Relaxed structures: InHF2

In InHF2, every In atom was replaced by Li, Au or Tl. Each began in the structure of InHF2, and the atoms and the lattice relaxed within its symmetry.

LiHF2 (P4/mmm), unstable to distortion according to a learned potential, relaxed in PBE (VASP):
{"group": "P4/mmm", "cell": {"a": 3.638, "c": 3.67}, "sites": [["F", "2e", 0, 0.5, 0.5], ["H", "1c", 0.5, 0.5, 0], ["Li", "1d", 0.5, 0.5, 0.5]]}

AuHF2 (P4/mmm), unstable to distortion according to a learned potential, relaxed in PBE (VASP):
{"group": "P4/mmm", "cell": {"a": 4.256, "c": 3.471}, "sites": [["Au", "1d", 0.5, 0.5, 0.5], ["F", "2e", 0, 0.5, 0.5], ["H", "1c", 0.5, 0.5, 0]]}

TlHF2 (P4/mmm), held on the lattice of InHF2, relaxed in PBE (VASP):
{"group": "P4/mmm", "cell": {"a": 4.27, "c": 3.704}, "sites": [["F", "2e", 0, 0.5, 0.5], ["H", "1c", 0.5, 0.5, 0], ["Tl", "1d", 0.5, 0.5, 0.5]]}
